Relaxed crystal structures

Na2Sn4O9 (P-3c1), relaxed in r2SCAN:
{"group": "P-3c1", "cell": {"a": 5.422, "c": 14.524}, "sites": [["Na", "4c", 0, 0, 0.1485], ["Sn", "4d", "1/3", "2/3", 0.0244], ["Sn", "4d", "1/3", "2/3", 0.3126], ["O", "6f", 0.3398, 0, 0.25], ["O", "12g", 0.0397, 0.399, 0.9204]]}

Ca4Sb2O9 (P-3c1), relaxed in r2SCAN:
{"group": "P-3c1", "cell": {"a": 5.639, "c": 14.818}, "sites": [["Ca", "4d", "1/3", "2/3", 0.0237], ["Ca", "4d", "1/3", "2/3", 0.3071], ["Sb", "4c", 0, 0, 0.1486], ["O", "6f", 0.2595, 0, 0.25], ["O", "12g", 0.0359, 0.326, 0.9098]]}

Ca4V2O9 (P-3c1), relaxed in r2SCAN:
{"group": "P-3c1", "cell": {"a": 5.496, "c": 14.283}, "sites": [["Ca", "4d", "1/3", "2/3", 0.0305], ["Ca", "4d", "1/3", "2/3", 0.3034], ["V", "4c", 0, 0, 0.1477], ["O", "6f", 0.2563, 0, 0.25], ["O", "12g", 0.0434, 0.308, 0.9093]]}
